Relaxed structures from a DFT study of an adatom of Ti on free-standing monolayer GaS

They can include metastable forms and reference structures, such as a clean host or a free molecule. Learned potentials proposed many of the starting structures, and made any amorphous part.

A slab (Ga72S72Ti, charge -2), relaxed in r2SCAN+rVV10:
145
Lattice="21.4627 0 0 -10.7314 18.5873 0 0 0 21" pbc="T T F"
S 0.04 2.231 7.7
S -8.769 17.46 7.723
S 8.781 17.504 7.704
S 7.16 2.076 8.117
S 10.745 2.072 8.139
S 14.329 2.064 8.138
S 5.371 5.165 8.125
S 8.955 5.174 8.137
S 12.535 5.169 8.144
S 16.121 5.161 8.145
S -3.564 8.244 8.149
S -0.005 8.251 8.145
S 3.574 8.259 8.135
S 7.161 8.274 8.146
S 10.737 8.274 8.142
S -1.786 11.347 8.149
S -5.357 11.355 8.13
S 1.789 11.351 8.147
S 5.368 11.368 8.147
S 8.936 11.384 8.137
S 12.515 11.375 8.13
S 3.576 14.446 8.142
S -3.56 14.452 8.115
S 0.005 14.453 8.135
S -1.783 17.557 8.119
S 1.795 17.551 8.133
S 17.914 2.018 8.221
S 3.555 2.058 8.222
S -1.783 5.137 8.248
S 1.783 5.159 8.206
S 14.316 8.263 8.153
S -7.137 14.454 8.158
S 7.153 14.461 8.221
S 10.745 14.515 8.202
S 5.367 17.535 8.206
S -5.36 17.565 8.176
Ga 0.006 0.004 8.355
Ga 7.169 0.016 9.206
Ga 14.315 0.001 9.228
Ga -1.647 3 9.203
Ga 1.664 3.029 9.207
Ga 5.377 3.107 9.216
Ga 8.948 3.103 9.203
Ga 12.548 3.097 9.214
Ga 16.125 3.095 9.229
Ga 3.584 6.195 9.224
Ga 7.154 6.203 9.207
Ga 10.746 6.208 9.212
Ga 14.338 6.188 9.224
Ga -5.343 9.29 9.217
Ga -1.783 9.277 9.237
Ga 1.779 9.281 9.221
Ga 5.355 9.303 9.214
Ga 8.949 9.326 9.216
Ga 12.527 9.315 9.215
Ga -7.149 12.388 9.208
Ga -3.573 12.393 9.208
Ga 0.003 12.386 9.215
Ga 3.578 12.389 9.231
Ga 10.723 12.423 9.213
Ga -5.339 15.482 9.212
Ga -1.783 15.491 9.199
Ga 1.799 15.484 9.214
Ga -8.914 15.618 9.183
Ga 8.923 15.654 9.184
Ga -7.271 18.526 9.182
Ga 7.268 18.495 9.235
Ga 0.008 18.582 9.2
Ga 0.004 6.21 9.301
Ga 17.885 6.192 9.294
Ga 7.151 12.389 9.284
Ga 5.341 15.472 9.298
Ga -10.637 18.55 10.651
Ga 20.045 1.992 11.436
Ga 9.573 16.366 11.44
Ga 7.167 0.014 11.633
Ga 5.38 3.108 11.641
Ga 8.953 3.105 11.642
Ga 3.576 6.2 11.65
Ga 7.157 6.206 11.645
Ga 10.749 6.211 11.647
Ga 5.349 9.303 11.649
Ga -7.144 12.385 11.637
Ga -3.576 12.397 11.647
Ga 10.699 12.48 11.635
Ga -5.324 15.494 11.642
Ga -1.783 15.493 11.638
Ga -0.003 18.584 11.636
Ga 1.661 3.043 11.702
Ga 12.56 3.098 11.652
Ga 16.174 3.087 11.652
Ga -3.499 6.169 11.725
Ga -0.078 6.168 11.731
Ga 14.35 6.184 11.663
Ga -5.341 9.294 11.652
Ga -1.786 9.278 11.68
Ga 1.769 9.278 11.661
Ga 8.951 9.345 11.655
Ga 12.521 9.33 11.653
Ga -0.003 12.388 11.651
Ga 3.57 12.381 11.673
Ga 7.126 12.464 11.716
Ga 5.393 15.399 11.731
Ga 1.793 15.477 11.653
Ga -8.846 15.593 11.681
Ga -7.3 18.54 11.657
Ga 3.555 18.579 11.655
Ga 7.156 18.411 11.754
S 17.967 1.977 12.607
S 3.569 2.057 12.637
S 10.742 14.607 12.576
S 7.169 2.075 12.723
S 10.746 2.069 12.704
S 14.342 2.066 12.723
S -1.797 5.13 12.715
S 16.113 5.146 12.748
S 1.812 5.18 12.7
S 5.379 5.167 12.726
S 8.956 5.174 12.712
S 12.531 5.169 12.719
S 3.576 8.257 12.726
S 7.162 8.275 12.707
S 10.737 8.277 12.717
S 14.311 8.274 12.71
S 1.771 11.347 12.725
S 5.34 11.327 12.743
S -5.362 11.362 12.72
S -1.794 11.368 12.721
S 8.956 11.394 12.736
S 12.502 11.408 12.71
S -7.086 14.431 12.702
S 7.146 14.44 12.737
S -3.551 14.459 12.728
S -0.011 14.458 12.715
S 5.252 17.497 12.747
S -5.345 17.574 12.661
S -1.787 17.56 12.713
S 1.757 17.552 12.722
S -3.587 8.287 12.753
S 0.003 8.284 12.762
S 3.518 14.424 12.758
Ti 21.389 0.02 12.956
S -8.696 17.423 13.132
S 0.074 2.359 13.265
S 8.6 17.415 13.3

A slab (Ga72S72Ti, charge -2), relaxed in r2SCAN+rVV10:
145
Lattice="21.4627 0 0 -10.7314 18.5873 0 0 0 21" pbc="T T F"
S 0.001 2.252 7.641
S -8.794 17.467 7.758
S 8.796 17.467 7.759
S 7.142 2.063 8.127
S 10.732 2.063 8.136
S 14.322 2.063 8.126
S 5.345 5.157 8.131
S 8.938 5.156 8.133
S 12.525 5.156 8.133
S 16.118 5.157 8.13
S -3.568 8.255 8.136
S 3.569 8.254 8.136
S 7.149 8.252 8.137
S 10.732 8.252 8.129
S 14.314 8.252 8.137
S -1.786 11.349 8.137
S 1.787 11.349 8.137
S -5.366 11.358 8.121
S 5.367 11.358 8.122
S 8.949 11.357 8.119
S 12.515 11.357 8.119
S -3.571 14.446 8.117
S 3.571 14.446 8.117
S 0 14.454 8.132
S -1.79 17.55 8.123
S 1.79 17.55 8.123
S 3.545 2.027 8.203
S 17.918 2.028 8.202
S -1.781 5.17 8.215
S 1.782 5.17 8.215
S 0 8.251 8.151
S -7.167 14.459 8.185
S 7.168 14.459 8.185
S 10.732 14.488 8.211
S -5.364 17.547 8.17
S 5.365 17.547 8.17
Ga 0.001 0.061 8.372
Ga 7.154 0.003 9.209
Ga 14.309 0.003 9.209
Ga -1.642 3.043 9.184
Ga 1.642 3.043 9.185
Ga 5.34 3.095 9.213
Ga 8.928 3.088 9.205
Ga 12.535 3.088 9.205
Ga 16.124 3.095 9.213
Ga 7.13 6.177 9.208
Ga 10.732 6.184 9.202
Ga 14.333 6.177 9.208
Ga -5.347 9.289 9.204
Ga -1.779 9.276 9.23
Ga 1.78 9.276 9.231
Ga 5.348 9.289 9.204
Ga 8.939 9.291 9.2
Ga 12.524 9.291 9.2
Ga -3.574 12.384 9.202
Ga 0.001 12.382 9.207
Ga 3.575 12.384 9.202
Ga 7.157 12.379 9.209
Ga 10.732 12.388 9.213
Ga 14.307 12.378 9.209
Ga -5.348 15.476 9.22
Ga -1.793 15.484 9.2
Ga 1.794 15.485 9.2
Ga 5.35 15.476 9.22
Ga -8.951 15.629 9.199
Ga 8.952 15.629 9.199
Ga -7.257 18.515 9.202
Ga 7.258 18.516 9.202
Ga 0 18.578 9.198
Ga -3.573 6.198 9.275
Ga 0 6.211 9.341
Ga 3.573 6.197 9.275
Ga 0.003 0.011 10.666
Ga 1.446 2.182 11.495
Ga 20.016 2.189 11.497
Ga 7.166 0 11.639
Ga 14.297 0 11.638
Ga 5.305 3.096 11.638
Ga 8.921 3.088 11.644
Ga 12.542 3.088 11.644
Ga 16.158 3.097 11.637
Ga 7.118 6.171 11.646
Ga 10.732 6.181 11.638
Ga 14.345 6.171 11.646
Ga -5.343 9.293 11.64
Ga 5.344 9.293 11.64
Ga 8.939 9.288 11.638
Ga 12.525 9.288 11.638
Ga -3.571 12.381 11.641
Ga 0.001 12.385 11.644
Ga 3.572 12.381 11.641
Ga 7.154 12.38 11.635
Ga 10.732 12.389 11.64
Ga 14.31 12.379 11.635
Ga -5.342 15.458 11.649
Ga -1.791 15.485 11.64
Ga 1.792 15.485 11.64
Ga 5.343 15.459 11.649
Ga 0 18.579 11.633
Ga -3.492 6.18 11.705
Ga 3.492 6.18 11.706
Ga -1.772 9.272 11.672
Ga 1.773 9.272 11.673
Ga -8.96 15.646 11.674
Ga 8.96 15.645 11.674
Ga -7.205 18.465 11.695
Ga 7.207 18.466 11.694
Ga 0 6.114 11.779
S 3.519 1.989 12.618
S 17.943 1.989 12.619
S 7.129 2.062 12.712
S 10.732 2.06 12.702
S 14.335 2.062 12.711
S 5.353 5.147 12.73
S 16.11 5.147 12.73
S -1.812 5.15 12.719
S 1.812 5.153 12.721
S 8.939 5.157 12.708
S 12.524 5.157 12.708
S -3.591 8.294 12.738
S 3.592 8.294 12.738
S 7.15 8.254 12.7
S 10.732 8.251 12.705
S 14.313 8.254 12.699
S -5.367 11.36 12.714
S -1.787 11.368 12.716
S 1.788 11.368 12.716
S 5.369 11.361 12.714
S 8.947 11.353 12.718
S 12.517 11.352 12.719
S -7.155 14.435 12.671
S -3.556 14.436 12.728
S 3.557 14.436 12.728
S 7.156 14.435 12.672
S 0 14.46 12.708
S 10.732 14.485 12.65
S -5.301 17.514 12.707
S 5.302 17.515 12.706
S -1.776 17.552 12.714
S 1.777 17.552 12.714
S 0 8.294 12.759
Ti 0 0.159 12.955
S -8.704 17.416 13.144
S 8.704 17.415 13.143
S 0.001 2.482 13.359

A slab (Ga72S72Ti, charge -2), relaxed in r2SCAN+rVV10:
145
Lattice="21.4627 0 0 -10.7314 18.5873 0 0 0 21" pbc="T T F"
S 0.036 2.214 7.703
S -8.773 17.445 7.723
S 8.776 17.49 7.706
S 14.323 2.049 8.141
S 7.155 2.062 8.12
S 10.74 2.057 8.142
S 5.365 5.15 8.129
S 8.949 5.159 8.14
S 12.53 5.154 8.148
S 3.568 8.243 8.138
S 7.155 8.259 8.149
S 10.732 8.259 8.145
S -5.362 11.339 8.133
S 8.93 11.369 8.138
S 12.511 11.36 8.131
S -3.565 14.437 8.118
S 0 14.438 8.138
S 3.571 14.431 8.146
S -1.788 17.542 8.122
S 1.79 17.536 8.136
S 3.55 2.044 8.225
S 17.907 2.004 8.223
S 1.776 5.145 8.213
S 16.117 5.146 8.152
S -3.568 8.227 8.157
S -0.01 8.235 8.152
S 14.311 8.247 8.156
S -1.791 11.332 8.152
S 1.784 11.335 8.15
S 5.363 11.353 8.151
S -7.141 14.439 8.16
S 7.147 14.446 8.222
S 10.739 14.499 8.202
S 5.361 17.519 8.209
S -5.366 17.551 8.18
S -1.788 5.119 8.254
Ga 10.733 18.574 8.357
Ga 7.164 0.001 9.209
Ga -1.652 2.982 9.206
Ga 1.659 3.013 9.21
Ga 5.372 3.092 9.22
Ga 8.943 3.088 9.206
Ga 12.543 3.082 9.218
Ga 16.12 3.08 9.234
Ga 3.579 6.181 9.228
Ga 7.149 6.188 9.211
Ga 10.741 6.192 9.215
Ga 14.332 6.173 9.228
Ga -5.348 9.275 9.221
Ga -1.788 9.263 9.243
Ga 1.775 9.266 9.226
Ga 5.349 9.288 9.217
Ga 8.943 9.311 9.218
Ga 12.522 9.3 9.217
Ga -3.578 12.377 9.211
Ga -0.002 12.371 9.218
Ga 3.572 12.374 9.235
Ga 10.718 12.407 9.213
Ga 14.308 12.372 9.21
Ga -5.344 15.467 9.214
Ga -1.788 15.476 9.202
Ga 1.794 15.469 9.218
Ga -8.919 15.603 9.183
Ga 8.917 15.638 9.184
Ga -7.277 18.511 9.184
Ga 7.262 18.48 9.238
Ga 0.003 18.567 9.203
Ga 3.578 18.574 9.231
Ga -0.004 6.194 9.31
Ga 17.881 6.174 9.303
Ga 7.147 12.374 9.287
Ga 5.337 15.457 9.302
Ga -10.639 18.535 10.653
Ga 20.04 1.972 11.438
Ga 9.568 16.351 11.441
Ga 7.162 0 11.636
Ga 5.375 3.094 11.645
Ga 8.947 3.091 11.645
Ga 7.152 6.192 11.649
Ga 14.312 12.371 11.638
Ga 10.693 12.466 11.636
Ga -5.33 15.48 11.644
Ga -1.789 15.478 11.64
Ga -0.008 18.57 11.639
Ga 1.655 3.028 11.706
Ga 12.555 3.083 11.656
Ga 16.168 3.072 11.656
Ga -3.503 6.154 11.735
Ga -0.086 6.154 11.74
Ga 3.571 6.186 11.654
Ga 10.744 6.197 11.65
Ga 14.344 6.171 11.667
Ga -5.347 9.281 11.656
Ga -1.792 9.265 11.686
Ga 1.765 9.264 11.665
Ga 5.344 9.288 11.652
Ga 8.945 9.33 11.657
Ga 12.515 9.316 11.655
Ga -3.582 12.383 11.65
Ga -0.008 12.374 11.654
Ga 3.565 12.367 11.676
Ga 7.122 12.451 11.719
Ga 5.388 15.385 11.735
Ga 1.788 15.463 11.656
Ga -8.852 15.581 11.682
Ga -7.304 18.526 11.661
Ga 3.549 18.565 11.659
Ga 7.148 18.398 11.756
S 3.564 2.043 12.641
S 17.962 1.964 12.612
S 10.737 14.593 12.576
S 7.163 2.06 12.726
S 10.74 2.055 12.708
S 14.336 2.051 12.727
S -1.802 5.125 12.737
S 1.807 5.165 12.703
S 5.374 5.153 12.729
S 8.951 5.159 12.715
S 12.525 5.155 12.723
S 3.571 8.243 12.731
S 7.157 8.261 12.71
S 10.731 8.263 12.719
S 14.305 8.26 12.715
S -5.369 11.349 12.722
S 1.766 11.334 12.729
S 5.335 11.313 12.745
S -1.8 11.356 12.725
S 8.951 11.38 12.737
S 12.496 11.394 12.712
S -7.093 14.417 12.702
S -3.557 14.445 12.73
S -0.017 14.444 12.718
S 7.139 14.424 12.745
S -1.792 17.545 12.716
S 1.751 17.538 12.725
S -5.35 17.56 12.664
S 16.106 5.132 12.753
S -3.594 8.275 12.758
S -0.001 8.272 12.767
S 3.513 14.41 12.761
S 5.246 17.483 12.751
Ti 21.384 0.006 12.957
S -8.701 17.409 13.135
S 0.065 2.346 13.266
S 8.594 17.4 13.297

A slab (Ga72S72Ti, charge -2), relaxed in HSE06:
145
Lattice="21.5908 0 0 -10.7954 18.6982 0 0 0 21" pbc="T T F"
S 0.039 2.238 7.69
S -8.817 17.561 7.697
S 8.837 17.611 7.704
S 7.201 2.087 8.106
S 10.807 2.082 8.131
S 14.412 2.073 8.137
S 5.398 5.196 8.117
S 9.005 5.204 8.128
S 12.608 5.197 8.141
S -0.011 8.292 8.15
S 3.589 8.305 8.13
S 7.198 8.322 8.14
S 10.797 8.322 8.136
S 14.398 8.308 8.149
S -5.393 11.417 8.122
S -1.801 11.409 8.143
S 1.794 11.414 8.142
S 5.395 11.434 8.146
S 12.585 11.44 8.123
S 8.982 11.451 8.138
S -7.184 14.538 8.143
S -3.584 14.534 8.104
S 0.002 14.535 8.127
S 3.595 14.528 8.142
S -1.795 17.659 8.107
S 1.804 17.652 8.127
S 18.014 2.023 8.216
S 3.574 2.071 8.204
S 1.785 5.186 8.21
S 16.218 5.188 8.154
S -3.588 8.284 8.156
S 7.193 14.546 8.222
S 10.804 14.598 8.186
S 5.398 17.633 8.208
S -5.394 17.668 8.159
Ga 0.02 0 8.325
S -1.797 5.153 8.258
Ga 7.21 0.012 9.184
Ga -1.662 3.001 9.192
Ga 1.673 3.04 9.191
Ga 5.406 3.123 9.195
Ga 8.999 3.12 9.185
Ga 12.619 3.112 9.202
Ga 16.218 3.106 9.224
Ga 3.6 6.23 9.212
Ga 7.193 6.238 9.191
Ga 10.807 6.242 9.197
Ga 14.419 6.222 9.216
Ga -5.379 9.343 9.206
Ga -1.799 9.329 9.231
Ga 1.785 9.333 9.21
Ga 5.381 9.356 9.201
Ga 8.998 9.378 9.204
Ga 12.598 9.367 9.201
Ga -7.195 12.46 9.189
Ga -3.599 12.463 9.191
Ga -0.002 12.456 9.201
Ga 3.592 12.459 9.221
Ga 10.784 12.496 9.198
Ga -5.376 15.572 9.188
Ga -1.797 15.58 9.18
Ga 1.806 15.572 9.2
Ga -8.973 15.709 9.155
Ga 8.977 15.744 9.17
Ga -7.312 18.637 9.153
Ga 7.308 18.602 9.231
Ga 0.005 18.69 9.183
Ga 3.602 18.694 9.218
Ga -0.004 6.239 9.305
Ga 17.992 6.221 9.302
Ga 7.187 12.463 9.281
Ga 5.371 15.56 9.296
Ga -10.726 18.626 10.64
Ga 20.153 1.987 11.448
Ga 9.604 16.434 11.462
Ga 7.206 0.012 11.635
Ga 5.408 3.126 11.644
Ga 9.002 3.122 11.648
Ga -7.195 12.463 11.642
Ga 10.756 12.553 11.645
Ga -5.365 15.586 11.641
Ga -1.802 15.584 11.643
Ga -0.008 18.693 11.643
Ga 1.664 3.051 11.712
Ga 12.631 3.113 11.664
Ga 16.267 3.098 11.671
Ga 3.588 6.232 11.661
Ga 7.195 6.241 11.653
Ga 10.809 6.246 11.657
Ga 14.432 6.219 11.679
Ga -1.804 9.335 11.699
Ga 1.774 9.333 11.673
Ga -5.382 9.353 11.666
Ga 5.373 9.351 11.66
Ga 8.997 9.397 11.666
Ga 12.59 9.383 11.663
Ga -3.605 12.471 11.655
Ga -0.011 12.46 11.661
Ga 3.581 12.451 11.687
Ga 7.154 12.535 11.739
Ga 1.794 15.567 11.662
Ga -8.916 15.695 11.677
Ga -7.337 18.654 11.657
Ga 3.571 18.685 11.67
Ga -3.519 6.208 11.76
Ga -0.09 6.205 11.76
Ga 5.415 15.484 11.754
Ga 7.198 18.513 11.776
S 18.066 1.977 12.62
S 3.589 2.067 12.634
S 10.81 14.691 12.584
S 7.206 2.084 12.717
S 10.803 2.079 12.705
S 14.419 2.073 12.73
S 1.817 5.2 12.701
S 5.407 5.194 12.725
S 9.004 5.201 12.711
S 12.599 5.197 12.723
S 3.59 8.301 12.73
S 7.199 8.32 12.709
S 10.796 8.324 12.719
S 14.39 8.322 12.716
S -5.404 11.435 12.721
S -1.814 11.44 12.726
S 1.772 11.414 12.73
S 5.358 11.384 12.75
S 9.004 11.459 12.738
S 12.571 11.475 12.708
S -7.142 14.526 12.69
S -3.582 14.546 12.723
S -0.022 14.544 12.716
S -5.384 17.678 12.653
S -1.805 17.663 12.71
S 1.758 17.653 12.725
S -1.811 5.195 12.774
S 16.202 5.172 12.757
S -3.62 8.346 12.764
S 0 8.341 12.771
S 3.523 14.506 12.763
S 7.155 14.508 12.776
S 5.276 17.597 12.755
Ti 21.49 0.014 12.943
S -8.766 17.543 13.106
S 0.07 2.355 13.261
S 8.641 17.504 13.31

A slab (Ga72S72Ti, charge -2), relaxed in HSE06:
145
Lattice="21.5908 0 0 -10.7954 18.6982 0 0 0 21" pbc="T T F"
S 0 2.261 7.649
S -8.846 17.575 7.744
S 8.846 17.575 7.744
S 7.182 2.085 8.126
S 10.796 2.085 8.133
S 14.409 2.085 8.127
S 5.37 5.197 8.143
S 8.989 5.195 8.133
S 12.602 5.195 8.134
S 16.221 5.197 8.143
S -3.585 8.307 8.147
S 3.585 8.307 8.147
S 7.189 8.307 8.137
S 10.795 8.306 8.126
S 14.402 8.307 8.137
S -5.395 11.43 8.116
S -1.796 11.422 8.139
S 1.796 11.422 8.139
S 5.395 11.43 8.117
S 9 11.428 8.112
S 12.59 11.428 8.112
S -3.591 14.54 8.109
S 0 14.547 8.127
S 3.591 14.54 8.11
S -1.801 17.664 8.117
S 1.801 17.664 8.117
S 3.565 2.048 8.198
S 18.026 2.048 8.198
S -1.787 5.201 8.24
S 1.787 5.202 8.24
S 0 8.302 8.17
S -7.209 14.551 8.174
S 7.209 14.551 8.174
S 10.795 14.577 8.194
S -5.398 17.66 8.16
S 5.398 17.66 8.161
Ga 0 0.052 8.347
Ga 7.195 0.01 9.195
Ga 10.796 -0.001 9.184
Ga 14.396 0.01 9.196
Ga -1.653 3.058 9.186
Ga 1.653 3.059 9.186
Ga 5.368 3.119 9.208
Ga 8.981 3.115 9.196
Ga 12.61 3.115 9.196
Ga 16.223 3.119 9.209
Ga 7.171 6.221 9.203
Ga 10.795 6.227 9.194
Ga 14.42 6.221 9.204
Ga -1.789 9.34 9.234
Ga 1.789 9.34 9.233
Ga -5.377 9.351 9.198
Ga 5.377 9.351 9.197
Ga 8.991 9.351 9.187
Ga 12.599 9.351 9.187
Ga -3.595 12.466 9.19
Ga 0 12.465 9.199
Ga 3.595 12.466 9.19
Ga 7.197 12.458 9.191
Ga 10.795 12.465 9.193
Ga 14.393 12.458 9.191
Ga -5.381 15.576 9.201
Ga -1.804 15.586 9.185
Ga 1.804 15.586 9.185
Ga 5.381 15.577 9.201
Ga -9.004 15.722 9.175
Ga 9.005 15.722 9.176
Ga -7.302 18.634 9.185
Ga 7.302 18.634 9.186
Ga -3.588 6.242 9.289
Ga 3.589 6.242 9.288
Ga 0 6.252 9.368
Ga 0.001 0.013 10.661
Ga 1.459 2.196 11.518
Ga 20.132 2.194 11.517
Ga 7.204 0.007 11.649
Ga 10.795 0.001 11.644
Ga 14.386 0.006 11.649
Ga 8.992 9.349 11.649
Ga 12.599 9.349 11.649
Ga -7.196 12.462 11.641
Ga 7.196 12.462 11.642
Ga 10.795 12.467 11.644
Ga -1.803 15.589 11.649
Ga 1.803 15.588 11.649
Ga 5.332 3.121 11.656
Ga 8.974 3.113 11.659
Ga 12.617 3.113 11.659
Ga 16.259 3.121 11.657
Ga -3.506 6.236 11.745
Ga 3.506 6.236 11.745
Ga 7.159 6.214 11.665
Ga 10.795 6.224 11.653
Ga 14.432 6.214 11.666
Ga -1.784 9.346 11.7
Ga 1.784 9.346 11.699
Ga -5.378 9.361 11.657
Ga 5.378 9.361 11.657
Ga -3.594 12.468 11.653
Ga 0 12.474 11.659
Ga 3.594 12.468 11.653
Ga -5.376 15.561 11.653
Ga 5.376 15.561 11.654
Ga -9.017 15.738 11.678
Ga 9.017 15.739 11.678
Ga -7.261 18.582 11.703
Ga 7.26 18.582 11.703
Ga 0 6.174 11.834
S 3.541 1.998 12.632
S 18.05 1.998 12.632
S 10.796 14.573 12.649
S 7.17 2.08 12.716
S 10.795 2.079 12.707
S 14.42 2.08 12.716
S 5.385 5.184 12.742
S 8.993 5.194 12.716
S 12.598 5.194 12.716
S 16.206 5.183 12.743
S 7.194 8.312 12.707
S 10.795 8.307 12.71
S 14.397 8.312 12.707
S -5.403 11.443 12.718
S 5.403 11.443 12.718
S 9 11.428 12.716
S 12.591 11.428 12.716
S -1.801 11.458 12.726
S 1.801 11.458 12.726
S -7.201 14.532 12.665
S -3.58 14.536 12.728
S 3.58 14.536 12.728
S 7.201 14.531 12.666
S 0 14.562 12.711
S -5.341 17.626 12.704
S 5.341 17.626 12.705
S -1.789 17.666 12.715
S 1.789 17.666 12.715
S -1.823 5.229 12.779
S 1.823 5.228 12.778
S -3.618 8.368 12.756
S 0 8.378 12.784
S 3.618 8.368 12.756
Ti 0 0.175 12.948
S -8.771 17.523 13.136
S 8.771 17.523 13.137
S 0 2.509 13.351

A slab (Ga72S72Ti, charge +1, net moment 1 μB), relaxed in HSE06:
145
Lattice="21.5908 0 0 -10.7954 18.6982 0 0 0 21" pbc="T T F"
S 0.027 2.063 7.64
S 9.021 17.645 7.644
S 3.614 2.075 7.713
S 7.203 2.079 7.726
S 10.804 2.085 7.745
S 17.939 2.109 7.656
S -1.819 5.228 7.683
S 1.798 5.2 7.708
S 5.396 5.2 7.722
S 8.991 5.199 7.737
S 12.583 5.201 7.744
S -3.612 8.303 7.738
S -0.007 8.314 7.727
S 3.591 8.315 7.728
S 7.189 8.315 7.728
S 10.788 8.313 7.738
S 14.392 8.299 7.746
S -5.396 11.414 7.741
S -1.801 11.423 7.732
S 1.797 11.428 7.734
S 5.391 11.431 7.728
S 8.99 11.426 7.723
S 12.596 11.421 7.728
S -7.183 14.529 7.72
S -3.591 14.538 7.732
S 0.002 14.546 7.732
S 3.592 14.548 7.727
S 7.192 14.542 7.71
S 10.805 14.532 7.715
S -8.963 17.64 7.689
S -5.379 17.653 7.72
S -1.787 17.664 7.741
S 1.799 17.675 7.738
S 5.359 17.66 7.685
S 14.439 2.121 7.894
S 16.178 5.133 7.894
Ga 17.988 0.003 8.622
Ga -1.801 3.119 8.62
Ga 1.804 3.116 8.723
Ga 8.998 15.579 8.725
Ga -10.77 18.684 8.686
Ga 7.209 0.003 8.795
Ga 10.799 0.01 8.815
Ga 5.413 3.126 8.785
Ga 8.997 3.123 8.801
Ga 12.564 3.149 8.844
Ga -3.601 6.248 8.828
Ga -0.009 6.235 8.77
Ga 3.601 6.24 8.785
Ga 7.193 6.241 8.796
Ga 10.784 6.239 8.81
Ga 14.351 6.243 8.845
Ga -1.81 9.349 8.798
Ga 8.987 9.349 8.796
Ga 12.589 9.345 8.802
Ga 16.186 9.341 8.816
Ga 1.792 9.352 8.797
Ga 5.392 9.353 8.794
Ga 10.794 12.448 8.787
Ga -3.596 12.461 8.801
Ga -0.004 12.467 8.798
Ga 3.592 12.471 8.797
Ga 7.192 12.46 8.786
Ga 14.397 12.453 8.796
Ga -8.978 15.563 8.77
Ga -5.386 15.575 8.791
Ga -1.795 15.582 8.801
Ga 1.794 15.591 8.799
Ga 5.391 15.588 8.771
Ga -7.172 18.692 8.769
Ga 3.583 18.693 8.829
Ga 16.269 3.073 9.005
Ga 18.046 0.144 11.063
Ga 19.695 2.995 11.059
Ga -10.689 18.638 11.146
Ga 5.411 3.129 11.248
Ga 1.889 3.179 11.19
Ga -0.039 6.197 11.229
Ga 3.6 6.247 11.249
Ga 10.791 12.448 11.25
Ga 8.987 15.474 11.193
Ga -8.975 15.554 11.231
Ga 5.407 15.633 11.23
Ga -7.162 18.694 11.23
Ga 7.207 0.002 11.257
Ga 10.798 0.009 11.28
Ga 14.384 0.011 11.283
Ga 8.974 3.124 11.264
Ga 12.515 3.156 11.294
Ga 7.184 6.244 11.258
Ga 10.769 6.248 11.275
Ga 17.979 6.234 11.282
Ga 14.321 6.28 11.295
Ga -1.809 9.345 11.261
Ga 1.784 9.343 11.259
Ga 16.187 9.341 11.281
Ga 5.388 9.355 11.257
Ga 8.98 9.354 11.259
Ga 12.577 9.364 11.266
Ga -3.595 12.461 11.263
Ga -0.002 12.466 11.26
Ga 3.596 12.481 11.259
Ga 7.185 12.458 11.25
Ga 14.397 12.455 11.258
Ga -5.387 15.576 11.253
Ga -1.795 15.581 11.263
Ga 1.797 15.592 11.261
Ga 16.183 3.121 11.562
S -1.824 5.057 12.242
S 5.501 17.748 12.243
S 0.023 2.022 12.28
S 3.593 2.077 12.303
S 7.178 2.078 12.329
S 1.782 5.188 12.308
S 5.382 5.198 12.322
S 8.969 5.202 12.332
S -3.593 8.305 12.349
S -0.017 8.271 12.31
S 3.588 8.31 12.324
S 7.182 8.319 12.327
S 10.775 8.33 12.332
S -5.397 11.426 12.332
S -1.796 11.421 12.328
S 1.799 11.426 12.322
S 5.392 11.436 12.325
S 8.985 11.438 12.323
S 12.584 11.442 12.33
S -7.194 14.539 12.319
S -3.597 14.542 12.327
S 0.006 14.543 12.328
S 10.793 14.549 12.305
S 3.622 14.577 12.311
S 7.193 14.562 12.31
S -8.967 17.643 12.299
S -5.393 17.659 12.319
S -1.799 17.658 12.331
S 1.804 17.656 12.349
S 9.054 17.674 12.28
S 10.746 2.082 12.357
S 14.271 2.077 12.367
S 12.547 5.221 12.378
S 16.134 5.298 12.369
S 14.366 8.35 12.358
Ti 19.386 1.28 13.049
S 17.495 2.352 13.36
